Relaxed structures: C2/m Al2O3(100) on Pnma CaSnO3(010)

2 cells of Al2O3(100) on 1 of CaSnO3(010), with [001] along [001]; the film is strained by −1.8% and −2.1% in the plane and +2.1% along its normal. The learned potential PET-MAD placed the film on the substrate, for up to three pairs of terminations. DFT then relaxed up to 6 Å on each side of the interface, with the rest of the substrate held and the rest of the film rigid, and the same atoms of each slab alone.

The interface (32 Al, 10 Ca, 78 O and 10 Sn atoms), relaxed in r2SCAN+rVV10:
130
Lattice="5.5101 0 0 0 5.6828 0 0 0 56" pbc="T T F"
O 3.226 2.615 7.303
O 5.038 5.455 7.305
Ca 2.883 0.353 7.493
Ca 5.385 3.196 7.493
O 1.038 1.751 8.869
O 1.718 4.591 8.87
Sn 0.018 0.011 9.261
Sn 2.738 2.852 9.26
O 3.804 1.102 9.682
O 4.463 3.944 9.682
O 0.571 0.222 11.236
Ca 5.439 2.531 11.249
O 2.184 3.063 11.235
Ca 2.826 5.372 11.249
O 3.842 1.141 12.778
O 4.423 3.982 12.778
Sn 0 0 13.204
Sn 2.755 2.841 13.204
O 1.087 1.7 13.629
O 1.668 4.542 13.629
Ca 2.678 0.306 15.175
O 3.325 2.624 15.175
Ca 0.077 3.147 15.175
O 4.94 5.465 15.175
O 1.087 1.7 16.721
O 1.668 4.542 16.721
Sn 0 0 17.146
Sn 2.755 2.841 17.146
O 3.842 1.141 17.572
O 4.423 3.982 17.572
O 0.57 0.218 19.118
Ca 5.433 2.535 19.118
O 2.185 3.059 19.118
Ca 2.832 5.377 19.118
O 3.846 1.143 20.651
O 4.418 3.985 20.651
Sn 2.756 2.836 21.082
Sn 5.508 5.677 21.083
O 1.093 1.693 21.511
O 1.662 4.534 21.511
O 3.34 2.643 23.044
O 4.925 5.484 23.045
Ca 2.671 0.266 23.069
Ca 0.084 3.106 23.071
O 1.263 1.564 24.543
O 1.494 4.407 24.542
Sn 0.013 0.044 24.993
Sn 2.743 2.886 24.99
O 4.042 1.359 25.448
O 4.231 4.196 25.449
O 2.737 2.823 27.164
O 0.003 5.664 27.179
Al 4.101 1.385 27.338
Al 4.146 4.227 27.338
O 5.311 2.79 27.392
O 2.937 5.631 27.36
Al 1.3 2.803 28.241
Al 1.453 5.644 28.235
O 1.405 1.382 29.236
O 4.093 1.381 29.246
O 1.397 4.224 29.236
O 4.105 4.225 29.246
Al 4.127 2.803 30.26
Al 4.119 5.645 30.263
Al 1.297 1.381 31.108
O 0.123 2.801 31.137
Al 1.295 4.224 31.108
O 0.118 5.645 31.139
O 2.646 2.803 31.263
O 2.642 5.642 31.265
O 1.483 1.385 33.048
O 1.483 4.226 33.048
O 3.998 1.377 33.189
Al 2.823 2.799 33.224
O 3.998 4.219 33.189
Al 2.823 5.64 33.224
Al 0.004 1.372 34.041
Al 0.004 4.214 34.041
O 0.048 2.793 35.051
O 2.692 2.807 35.096
O 0.048 5.635 35.051
O 2.692 5.648 35.096
Al 2.734 1.387 36.106
Al 2.734 4.228 36.106
Al 5.426 2.801 36.923
Al 5.426 5.642 36.923
O 4.252 1.381 36.954
O 4.252 4.222 36.954
O 1.257 1.376 37.1
O 1.257 4.218 37.1
O 0.083 2.806 38.87
O 0.083 5.647 38.87
Al 1.423 1.378 39.045
O 2.598 2.798 39.011
Al 1.423 4.22 39.045
O 2.598 5.639 39.011
Al 4.114 2.793 39.862
Al 4.114 5.634 39.862
O 1.292 1.386 40.917
O 4.159 1.372 40.873
O 1.292 4.228 40.917
O 4.159 4.214 40.873
Al 1.334 2.807 41.928
Al 1.334 5.649 41.928
Al 4.026 1.38 42.745
Al 4.026 4.221 42.745
O 2.852 2.801 42.776
O 2.852 5.643 42.776
O 5.367 2.797 42.921
O 5.367 5.638 42.921
O 4.201 1.38 44.684
O 4.201 4.221 44.684
O 1.188 1.379 44.8
O 1.188 4.22 44.8
Al 0.022 2.799 44.886
Al 0.022 5.641 44.886
Al 2.706 1.378 45.63
Al 2.706 4.22 45.63
O 2.741 2.799 46.627
O 2.741 5.64 46.627
O 5.442 2.797 46.78
O 5.442 5.638 46.78
Al 5.457 1.376 47.824
Al 5.457 4.218 47.824
Al 2.713 2.798 48.451
Al 2.713 5.639 48.451
O 1.496 1.376 48.687
O 3.922 1.377 48.711
O 1.496 4.218 48.687
O 3.922 4.218 48.711

The strained slab of C2/m Al2O3(100) alone (32 Al and 48 O atoms), relaxed in r2SCAN+rVV10:
80
Lattice="5.5101 0 0 0 5.6828 0 0 0 34.56" pbc="T T F"
O 2.924 2.803 6.548
O 2.925 5.644 6.548
O 5.356 2.803 6.575
O 5.356 5.644 6.576
Al 4.136 1.382 6.805
Al 4.136 4.223 6.805
Al 1.392 2.803 7.437
Al 1.392 5.644 7.437
O 1.41 1.382 8.478
O 1.409 4.224 8.478
O 4.11 1.383 8.629
O 4.11 4.224 8.629
Al 4.144 2.803 9.624
Al 4.144 5.645 9.624
Al 1.319 1.383 10.375
O 0.153 2.803 10.448
Al 1.319 4.224 10.375
O 0.153 5.645 10.448
O 2.649 2.802 10.57
O 2.649 5.644 10.57
O 1.484 1.385 12.345
O 1.484 4.227 12.345
O 3.998 1.377 12.486
Al 2.824 2.799 12.52
O 3.998 4.219 12.486
Al 2.824 5.641 12.52
Al 0.005 1.372 13.337
Al 0.005 4.214 13.337
O 0.049 2.793 14.348
O 0.049 5.635 14.348
O 2.693 2.807 14.392
O 2.693 5.649 14.392
Al 2.735 1.387 15.403
Al 2.735 4.228 15.403
Al 5.427 2.801 16.22
Al 5.427 5.642 16.22
O 4.253 1.381 16.25
O 4.253 4.222 16.25
O 1.258 1.377 16.396
O 1.258 4.218 16.396
O 0.084 2.806 18.166
O 0.084 5.647 18.166
Al 1.424 1.378 18.342
O 2.599 2.798 18.307
Al 1.424 4.22 18.342
O 2.599 5.639 18.307
Al 4.115 2.793 19.159
Al 4.115 5.635 19.159
O 1.293 1.386 20.214
O 4.159 1.373 20.169
O 1.293 4.228 20.214
O 4.159 4.214 20.169
Al 1.335 2.808 21.224
Al 1.335 5.649 21.224
Al 4.027 1.38 22.041
Al 4.027 4.221 22.041
O 2.853 2.801 22.072
O 2.853 5.643 22.072
O 5.368 2.797 22.218
O 5.368 5.638 22.218
O 4.202 1.38 23.981
O 4.202 4.222 23.981
O 1.189 1.379 24.097
O 1.189 4.22 24.097
Al 0.023 2.8 24.183
Al 0.023 5.641 24.183
Al 2.707 1.378 24.927
Al 2.707 4.22 24.927
O 2.742 2.799 25.923
O 2.742 5.64 25.923
O 5.443 2.797 26.077
O 5.443 5.638 26.077
Al 5.458 1.377 27.121
Al 5.458 4.218 27.121
Al 2.713 2.798 27.748
Al 2.713 5.64 27.748
O 1.497 1.377 27.983
O 3.923 1.377 28.008
O 1.497 4.218 27.983
O 3.923 4.218 28.008

The interface (32 Al, 10 Ca, 78 O and 10 Sn atoms), relaxed in r2SCAN+rVV10:
130
Lattice="5.5101 0 0 0 5.6828 0 0 0 56" pbc="T T F"
O 3.768 1.106 7.256
O 4.495 3.949 7.255
Sn 5.419 0.029 7.667
Sn 2.847 2.871 7.666
O 1.173 1.613 8.005
O 1.582 4.454 8.006
Ca 2.654 0.288 9.538
Ca 0.101 3.129 9.538
O 3.332 2.624 9.62
O 4.933 5.465 9.621
O 1.091 1.69 11.124
O 1.663 4.531 11.125
Sn 2.755 2.835 11.579
Sn 0 5.676 11.579
O 3.842 1.141 12.002
O 4.423 3.982 12.002
O 0.57 0.218 13.548
Ca 5.433 2.535 13.548
O 2.185 3.059 13.548
Ca 2.832 5.377 13.548
O 3.842 1.141 15.094
O 4.423 3.982 15.094
Sn 0 0 15.52
Sn 2.755 2.841 15.52
O 1.087 1.7 15.945
O 1.668 4.542 15.945
Ca 2.678 0.306 17.491
O 3.325 2.624 17.491
Ca 0.077 3.147 17.491
O 4.94 5.465 17.491
O 1.087 1.7 19.037
O 1.668 4.542 19.037
Sn 0 0 19.462
Sn 2.755 2.841 19.462
O 3.842 1.141 19.888
O 4.423 3.982 19.888
O 0.57 0.225 21.439
Ca 5.457 2.53 21.385
O 2.187 3.065 21.439
Ca 2.811 5.37 21.384
O 3.818 1.139 22.881
O 4.448 3.982 22.878
Sn 5.441 0.021 23.413
Sn 2.83 2.861 23.414
O 1.133 1.663 23.847
O 1.626 4.501 23.842
Ca 2.631 0.386 25.146
Ca 0.138 3.235 25.165
O 3.553 2.529 25.315
O 4.729 5.371 25.312
O 2.821 1.091 27.349
O 5.367 1.253 27.348
O 2.846 4.099 27.315
Al 3.954 2.577 27.39
O 5.393 3.933 27.375
Al 4.26 5.418 27.411
Al 1.331 1.181 28.309
Al 1.39 4.023 28.308
O 1.407 2.6 29.305
O 4.046 2.594 29.305
O 1.363 5.441 29.307
O 4.12 5.433 29.309
Al 4.104 1.174 30.32
Al 4.11 4.011 30.324
O 0.101 1.183 31.202
Al 1.286 2.597 31.174
O 0.104 4.011 31.208
Al 1.274 5.438 31.176
O 2.628 1.17 31.331
O 2.63 4.022 31.329
O 1.468 2.598 33.113
O 1.468 5.44 33.113
Al 2.808 1.171 33.289
O 3.983 2.591 33.254
Al 2.808 4.012 33.289
O 3.983 5.432 33.254
Al 5.499 2.585 34.106
Al 5.499 5.427 34.106
O 0.033 1.165 35.117
O 0.033 4.006 35.117
O 2.677 1.179 35.161
O 2.677 4.02 35.161
Al 2.719 2.6 36.171
Al 2.719 5.441 36.171
Al 5.411 1.172 36.989
O 4.237 2.594 37.019
Al 5.411 4.014 36.989
O 4.237 5.435 37.019
O 1.242 2.59 37.165
O 1.242 5.431 37.165
O 0.068 1.178 38.935
O 0.068 4.019 38.935
O 2.583 1.17 39.076
Al 1.408 2.591 39.111
O 2.583 4.011 39.076
Al 1.408 5.433 39.111
Al 4.099 1.165 39.928
Al 4.099 4.006 39.928
O 4.144 2.586 40.938
O 4.144 5.427 40.938
O 1.277 2.6 40.983
O 1.277 5.441 40.983
Al 1.319 1.179 41.993
Al 1.319 4.021 41.993
O 2.837 1.173 42.841
Al 4.011 2.593 42.81
O 2.837 4.014 42.841
Al 4.011 5.434 42.81
O 5.352 1.169 42.986
O 5.352 4.01 42.986
O 4.186 2.593 44.75
O 4.186 5.435 44.75
O 1.173 2.592 44.865
O 1.173 5.433 44.865
Al 0.007 1.171 44.952
Al 0.007 4.013 44.952
Al 2.691 2.591 45.696
Al 2.691 5.433 45.696
O 2.726 1.171 46.692
O 2.726 4.012 46.692
O 5.427 1.169 46.846
O 5.427 4.01 46.846
Al 5.442 2.59 47.889
Al 5.442 5.431 47.889
Al 2.698 1.17 48.516
Al 2.698 4.011 48.516
O 1.481 2.59 48.752
O 3.907 2.59 48.777
O 1.481 5.431 48.752
O 3.907 5.432 48.777
